Relaxed structures from a DFT study of the etch step (*Ge)2(*SiH)GeH + I(g) → (*Ge)2(*SiH)Ge• + HI(g) (I• taking H) on Si0.5Ge0.5(100)-(2×1), with one H on each dimer atom

They can include metastable forms and reference structures, such as a clean host or a free molecule. Learned potentials proposed many of the starting structures, and made any amorphous part.

A slab (Ge28H24ISi28, net moment 1 μB), relaxed in r2SCAN+rVV10 with the first 32 atoms held:
81
Lattice="11.0667 0 0 0 11.0667 0 0 0 27.5" pbc="T T F"
H 3.598 0.842 6.015
H 9.121 0.841 6.005
H 4.704 1.916 6.021
H 10.257 1.954 6.036
H 0.807 3.582 6.037
H 6.372 3.599 6.017
H 1.93 4.685 6.029
H 7.483 4.721 6.046
H 9.133 6.326 6.044
H 3.584 6.371 6
H 4.724 7.489 6.036
H 10.237 7.505 6.044
H 0.831 9.102 6.049
H 6.342 9.119 6.042
H 1.928 10.234 6.017
H 7.467 10.225 6.018
Ge 2.767 0 6.959
Ge 8.3 0 6.959
Si 0 2.767 6.959
Ge 5.533 2.767 6.959
Ge 2.767 5.533 6.959
Si 8.3 5.533 6.959
Si 0 8.3 6.959
Si 5.533 8.3 6.959
Si 1.383 1.383 8.343
Ge 6.917 1.383 8.343
Si 4.15 4.15 8.343
Ge 9.683 4.15 8.343
Si 1.383 6.917 8.343
Si 6.917 6.917 8.343
Ge 4.15 9.683 8.343
Ge 9.683 9.683 8.343
Si 2.744 2.8 9.67
Si 0.046 5.513 9.701
Ge 5.531 5.529 9.718
Ge 2.754 8.275 9.74
Si 8.253 8.315 9.695
Si 5.55 11.053 9.721
Ge 11.057 0.044 9.756
Ge 8.33 2.738 9.788
Ge 4.135 1.392 11.009
Ge 9.655 6.897 10.986
Si 1.386 9.697 11.044
Si 1.385 4.128 11.106
Si 6.918 4.148 11.059
Si 9.713 1.397 11.231
Ge 4.165 6.915 11.218
Ge 6.911 9.692 11.191
Si 2.76 11.048 12.337
Ge 5.545 2.788 12.421
Si 8.255 5.525 12.352
Ge 11.041 8.324 12.359
Si 0.074 2.751 12.537
Ge 2.717 5.49 12.605
Si 5.542 8.304 12.631
Ge 8.346 0.023 12.689
Ge 9.706 4.258 13.746
Si 1.46 1.274 13.809
Si 6.987 6.832 13.84
Si 4.068 9.762 13.802
Ge 1.278 6.985 13.916
Si 9.781 9.598 13.926
Ge 6.821 1.466 14.034
Ge 4.182 4.079 13.97
Si 4.956 0.414 15.113
Si 10.52 6.028 15.12
Ge 8.799 7.761 15.124
Ge 2.27 8.87 15.114
Si 0.515 10.583 15.072
Ge 3.237 2.154 15.163
Si 5.933 5.195 15.166
Ge 7.312 3.261 15.699
H 8.743 3.454 16.211
H 10.867 5.6 16.506
H 5.482 5.757 16.47
H 0.178 11.004 16.463
H 5.267 10.975 16.476
H 2.773 2.488 16.585
H 8.371 8.12 16.554
H 2.684 8.527 16.552
I 6.18 2.609 17.954

A slab (Ge28H24ISi28), relaxed in r2SCAN+rVV10 with the first 32 atoms held:
81
Lattice="11.0667 0 0 0 11.0667 0 0 0 27.5" pbc="T T F"
H 3.598 0.842 6.015
H 9.121 0.841 6.005
H 4.704 1.916 6.021
H 10.257 1.954 6.036
H 0.807 3.582 6.037
H 6.372 3.599 6.017
H 1.93 4.685 6.029
H 7.483 4.721 6.046
H 9.133 6.326 6.044
H 3.584 6.371 6
H 4.724 7.489 6.036
H 10.237 7.505 6.044
H 0.831 9.102 6.049
H 6.342 9.119 6.042
H 1.928 10.234 6.017
H 7.467 10.225 6.018
Ge 2.767 0 6.959
Ge 8.3 0 6.959
Si 0 2.767 6.959
Ge 5.533 2.767 6.959
Ge 2.767 5.533 6.959
Si 8.3 5.533 6.959
Si 0 8.3 6.959
Si 5.533 8.3 6.959
Si 1.383 1.383 8.343
Ge 6.917 1.383 8.343
Si 4.15 4.15 8.343
Ge 9.683 4.15 8.343
Si 1.383 6.917 8.343
Si 6.917 6.917 8.343
Ge 4.15 9.683 8.343
Ge 9.683 9.683 8.343
Si 2.717 2.804 9.668
Si 0.05 5.51 9.707
Ge 5.55 5.527 9.731
Ge 2.757 8.276 9.744
Si 8.254 8.294 9.683
Si 5.549 11.04 9.716
Ge 11.058 0.061 9.765
Ge 8.332 2.751 9.793
Ge 4.108 1.38 10.968
Ge 9.65 6.887 10.984
Si 1.398 9.708 11.042
Si 1.37 4.124 11.136
Si 6.959 4.175 11.094
Si 9.717 1.426 11.243
Ge 4.174 6.924 11.221
Ge 6.904 9.649 11.165
Ge 5.516 2.778 12.336
Ge 11.03 8.328 12.327
Si 8.317 5.546 12.432
Si 2.767 11.052 12.354
Si 0.045 2.789 12.626
Ge 2.721 5.49 12.613
Ge 8.336 11.059 12.605
Si 5.547 8.289 12.665
Si 1.471 1.286 13.828
Si 4.065 9.754 13.832
Ge 6.801 1.415 13.862
Ge 4.232 4.08 13.937
Si 7.006 6.838 13.905
Ge 1.214 6.957 13.869
Si 9.79 9.631 13.877
Ge 9.672 4.266 13.981
Si 4.988 0.446 15.102
Ge 3.271 2.179 15.144
Si 6.066 5.048 15.148
Ge 2.22 8.831 15.101
Si 0.512 10.589 15.064
Ge 7.737 3.252 15.158
Ge 8.776 7.902 15.171
Si 10.289 6.029 15.604
H 0.486 6.121 16.381
H 5.378 0.043 16.484
H 5.667 5.432 16.529
H 8.263 8.424 16.518
H 2.636 8.493 16.542
H 0.145 10.989 16.453
H 2.845 2.524 16.578
H 8.05 2.742 16.564
I 9.052 5.364 17.798

A slab (Ge28H24ISi28, net moment 1 μB), relaxed in r2SCAN+rVV10 with the first 32 atoms held:
81
Lattice="11.0667 0 0 0 11.0667 0 0 0 27.5" pbc="T T F"
H 3.598 0.842 6.015
H 9.121 0.841 6.005
H 4.704 1.916 6.021
H 10.257 1.954 6.036
H 0.807 3.582 6.037
H 6.372 3.599 6.017
H 1.93 4.685 6.029
H 7.483 4.721 6.046
H 9.133 6.326 6.044
H 3.584 6.371 6
H 4.724 7.489 6.036
H 10.237 7.505 6.044
H 0.831 9.102 6.049
H 6.342 9.119 6.042
H 1.928 10.234 6.017
H 7.467 10.225 6.018
Ge 2.767 0 6.959
Ge 8.3 0 6.959
Si 0 2.767 6.959
Ge 5.533 2.767 6.959
Ge 2.767 5.533 6.959
Si 8.3 5.533 6.959
Si 0 8.3 6.959
Si 5.533 8.3 6.959
Si 1.383 1.383 8.343
Ge 6.917 1.383 8.343
Si 4.15 4.15 8.343
Ge 9.683 4.15 8.343
Si 1.383 6.917 8.343
Si 6.917 6.917 8.343
Ge 4.15 9.683 8.343
Ge 9.683 9.683 8.343
Si 2.726 2.807 9.674
Si 0.05 5.512 9.703
Ge 5.531 5.535 9.721
Ge 2.753 8.279 9.743
Si 8.257 8.303 9.685
Si 5.55 11.048 9.715
Ge 11.065 0.045 9.76
Ge 8.333 2.74 9.787
Ge 4.115 1.38 10.988
Ge 9.668 6.905 10.984
Si 1.368 4.127 11.132
Si 6.934 4.166 11.057
Si 1.395 9.703 11.057
Si 9.716 1.398 11.228
Ge 4.161 6.921 11.224
Ge 6.904 9.664 11.166
Ge 5.53 2.787 12.365
Si 8.272 5.554 12.352
Ge 11.052 8.327 12.363
Si 2.763 11.058 12.362
Si 0.042 2.759 12.576
Ge 2.722 5.494 12.614
Si 5.534 8.311 12.641
Ge 8.348 11.047 12.63
Si 1.454 1.284 13.834
Ge 9.646 4.246 13.83
Si 6.988 6.851 13.845
Si 4.074 9.774 13.84
Ge 6.817 1.407 13.918
Ge 1.28 6.985 13.926
Si 9.784 9.605 13.919
Ge 4.211 4.078 13.952
Si 4.982 0.455 15.117
Ge 7.752 3.338 15.07
Si 6.044 5.097 15.107
Si 10.52 6.049 15.139
Ge 8.798 7.783 15.129
Ge 2.261 8.87 15.124
Si 0.509 10.587 15.085
Ge 3.25 2.179 15.157
H 5.355 0.043 16.5
H 5.738 5.476 16.516
H 10.86 5.635 16.529
H 0.173 10.986 16.48
H 2.828 2.524 16.591
H 8.369 2.921 16.629
H 8.371 8.155 16.555
H 2.666 8.525 16.565
I 9.497 2.433 18.06

A slab (Ge28H24ISi28, net moment 1 μB), relaxed in r2SCAN+rVV10 with the first 32 atoms held:
81
Lattice="11.0667 0 0 0 11.0667 0 0 0 27.5" pbc="T T F"
H 3.598 0.842 6.015
H 9.121 0.841 6.005
H 4.704 1.916 6.021
H 10.257 1.954 6.036
H 0.807 3.582 6.037
H 6.372 3.599 6.017
H 1.93 4.685 6.029
H 7.483 4.721 6.046
H 9.133 6.326 6.044
H 3.584 6.371 6
H 4.724 7.489 6.036
H 10.237 7.505 6.044
H 0.831 9.102 6.049
H 6.342 9.119 6.042
H 1.928 10.234 6.017
H 7.467 10.225 6.018
Ge 2.767 0 6.959
Ge 8.3 0 6.959
Si 0 2.767 6.959
Ge 5.533 2.767 6.959
Ge 2.767 5.533 6.959
Si 8.3 5.533 6.959
Si 0 8.3 6.959
Si 5.533 8.3 6.959
Si 1.383 1.383 8.343
Ge 6.917 1.383 8.343
Si 4.15 4.15 8.343
Ge 9.683 4.15 8.343
Si 1.383 6.917 8.343
Si 6.917 6.917 8.343
Ge 4.15 9.683 8.343
Ge 9.683 9.683 8.343
Si 2.727 2.807 9.675
Si 0.05 5.512 9.703
Ge 5.531 5.536 9.721
Ge 2.753 8.279 9.743
Si 8.257 8.303 9.685
Si 5.55 11.048 9.716
Ge 11.065 0.045 9.759
Ge 8.333 2.74 9.787
Ge 4.116 1.38 10.99
Ge 9.668 6.906 10.982
Si 1.369 4.126 11.132
Si 6.935 4.166 11.057
Si 1.396 9.703 11.057
Si 9.716 1.397 11.228
Ge 4.161 6.92 11.223
Ge 6.905 9.664 11.166
Ge 5.531 2.788 12.369
Si 8.272 5.556 12.35
Ge 11.053 8.327 12.363
Si 2.763 11.059 12.363
Si 0.042 2.758 12.576
Ge 2.723 5.493 12.614
Si 5.534 8.312 12.641
Ge 8.349 11.046 12.631
Si 1.453 1.283 13.836
Ge 9.646 4.248 13.826
Si 6.988 6.852 13.845
Si 4.074 9.773 13.84
Ge 6.817 1.403 13.922
Ge 1.28 6.983 13.925
Si 9.785 9.603 13.92
Ge 4.21 4.077 13.956
Si 4.98 0.454 15.119
Ge 7.753 3.34 15.065
Si 6.044 5.102 15.11
Si 10.521 6.048 15.137
Ge 8.799 7.782 15.128
Ge 2.263 8.867 15.123
Si 0.511 10.583 15.086
Ge 3.247 2.179 15.161
H 5.352 0.04 16.502
H 5.741 5.48 16.52
H 10.862 5.635 16.527
H 0.175 10.977 16.482
H 2.826 2.523 16.595
H 8.396 2.942 16.61
H 8.37 8.15 16.555
H 2.667 8.521 16.564
I 9.636 2.524 17.986
